Relaxed structures: P63/mmc Tm(0001) on Fm-3m Ca(111)

9 cells of Tm(0001) on 7 of Ca(111), with [2-1-10] along [2-31]; the film is strained by −2.4% and −2.4% in the plane and +2.1% along its normal. The learned potential PET-MAD placed the film on the substrate, for up to three pairs of terminations. DFT then relaxed up to 6 Å on each side of the interface, with the rest of the substrate held and the rest of the film rigid, and the same atoms of each slab alone.

The interface (Ca28Tm45), relaxed in r2SCAN+rVV10:
73
Lattice="-1.964 10.2052 0 -7.8559 -6.8034 0 0 0 38.4" pbc="T T F"
Ca -7.857 -6.792 6.993
Ca -5.893 -3.39 6.993
Ca -7.857 0.012 6.993
Ca -3.929 0.012 6.993
Ca -5.893 3.413 6.993
Ca -1.965 3.413 6.993
Ca -3.929 6.815 6.993
Ca -7.854 -2.265 10.135
Ca -3.926 -2.265 10.135
Ca -5.89 1.136 10.135
Ca -1.962 1.136 10.135
Ca -7.854 4.538 10.135
Ca -3.926 4.538 10.135
Ca -1.962 7.94 10.135
Ca -7.848 -4.55 13.371
Ca -1.96 -1.153 13.376
Ca -5.901 -1.141 13.369
Ca -7.854 2.254 13.364
Ca -3.92 2.262 13.365
Ca -5.894 5.661 13.362
Ca -1.962 5.652 13.377
Ca -5.865 -3.372 16.643
Ca -3.942 -0.001 16.594
Ca -0.008 -0.006 16.634
Ca -1.925 3.343 16.649
Ca -5.912 3.382 16.617
Ca -3.974 6.744 16.644
Ca -7.918 0.044 16.656
Tm -4.236 -1.811 19.731
Tm -1.764 0.557 19.727
Tm -4.937 1.643 19.737
Tm -8.128 2.744 19.746
Tm -7.049 -4.109 19.804
Tm -5.612 5.137 19.756
Tm -2.842 7.44 19.822
Tm -7.462 -0.749 19.908
Tm -2.398 4.041 19.911
Tm -7.578 -5.982 22.518
Tm -5.005 -3.651 22.522
Tm -2.332 -1.379 22.542
Tm -6.23 3.175 22.512
Tm -8.236 -2.539 22.597
Tm -5.561 -0.244 22.559
Tm -8.825 0.863 22.565
Tm -2.974 2.042 22.552
Tm -3.659 5.481 22.572
Tm -6.907 -4.02 25.318
Tm -4.288 -1.753 25.318
Tm -7.561 -0.618 25.318
Tm -1.669 0.515 25.318
Tm -4.943 1.649 25.318
Tm -8.216 2.783 25.318
Tm -2.324 3.917 25.318
Tm -5.597 5.051 25.318
Tm -2.979 7.319 25.318
Tm -7.559 -5.908 28.277
Tm -4.94 -3.64 28.277
Tm -8.213 -2.506 28.277
Tm -2.321 -1.373 28.277
Tm -5.595 -0.239 28.277
Tm -8.868 0.895 28.277
Tm -2.976 2.029 28.277
Tm -6.249 3.163 28.277
Tm -3.631 5.431 28.277
Tm -6.906 -4.032 31.119
Tm -4.287 -1.764 31.119
Tm -7.56 -0.63 31.119
Tm -1.669 0.504 31.119
Tm -4.942 1.638 31.119
Tm -8.215 2.772 31.119
Tm -2.323 3.906 31.119
Tm -5.597 5.04 31.119
Tm -2.978 7.307 31.119

The strained slab of P63/mmc Tm(0001) alone (Tm45), relaxed in r2SCAN+rVV10:
45
Lattice="-1.964 10.2052 0 -7.8559 -6.8034 0 0 0 25.6" pbc="T T F"
Tm -6.899 -3.981 7.254
Tm -4.281 -1.714 7.254
Tm -7.554 -0.58 7.254
Tm -1.662 0.554 7.254
Tm -4.935 1.688 7.254
Tm -8.209 2.822 7.254
Tm -2.317 3.956 7.254
Tm -5.59 5.09 7.254
Tm -2.971 7.358 7.254
Tm -7.565 -5.903 10.009
Tm -4.947 -3.636 10.009
Tm -8.22 -2.502 10.009
Tm -2.328 -1.368 10.009
Tm -5.601 -0.234 10.009
Tm -8.875 0.9 10.009
Tm -2.983 2.034 10.009
Tm -6.256 3.168 10.009
Tm -3.637 5.436 10.009
Tm -6.909 -4.011 12.803
Tm -4.291 -1.743 12.803
Tm -7.564 -0.609 12.803
Tm -1.672 0.525 12.803
Tm -4.945 1.659 12.803
Tm -8.219 2.792 12.803
Tm -2.327 3.926 12.803
Tm -5.6 5.06 12.803
Tm -2.981 7.328 12.803
Tm -7.561 -5.899 15.762
Tm -4.942 -3.631 15.762
Tm -8.216 -2.497 15.762
Tm -2.324 -1.363 15.762
Tm -5.597 -0.229 15.762
Tm -8.87 0.904 15.762
Tm -2.978 2.038 15.762
Tm -6.252 3.172 15.762
Tm -3.633 5.44 15.762
Tm -6.908 -4.022 18.605
Tm -4.29 -1.755 18.605
Tm -7.563 -0.621 18.605
Tm -1.671 0.513 18.605
Tm -4.944 1.647 18.605
Tm -8.218 2.781 18.605
Tm -2.326 3.915 18.605
Tm -5.599 5.049 18.605
Tm -2.98 7.317 18.605
